Relaxed crystal structures

CoSiSe (P21/c), relaxed in r2SCAN:
{"group": "P2_1/c", "cell": {"a": 5.731, "b": 5.771, "c": 5.797, "beta": 112.24}, "sites": [["Co", "4e", 0.2274, -0.0047, 0.202], ["Si", "4e", 0.3639, 0.6368, 0.1111], ["Se", "4e", 0.1606, 0.1254, 0.8087]]}

CoSiSe (P21/c), relaxed in r2SCAN:
{"group": "P2_1/c", "cell": {"a": 5.858, "b": 5.79, "c": 5.859, "beta": 115.83}, "sites": [["Co", "4e", 0.2249, 0.0041, 0.2135], ["Se", "4e", 0.341, 0.6215, 0.1415], ["Si", "4e", 0.1484, 0.145, 0.8291]]}

FeSeS (P213), relaxed in r2SCAN:
{"group": "P2_13", "cell": {"a": 5.589}, "sites": [["Fe", "4a", 0.9911, 0.9911, 0.9911], ["S", "4a", 0.3823, 0.3823, 0.3823], ["Se", "4a", 0.621, 0.621, 0.621]]}

FeSeS (P21/c), relaxed in r2SCAN:
{"group": "P2_1/c", "cell": {"a": 5.784, "b": 5.581, "c": 5.777, "beta": 105.93}, "sites": [["Fe", "4e", 0.2379, 0.0094, 0.2445], ["Se", "4e", 0.3505, 0.627, 0.1479], ["S", "4e", 0.1416, 0.1267, 0.8559]]}
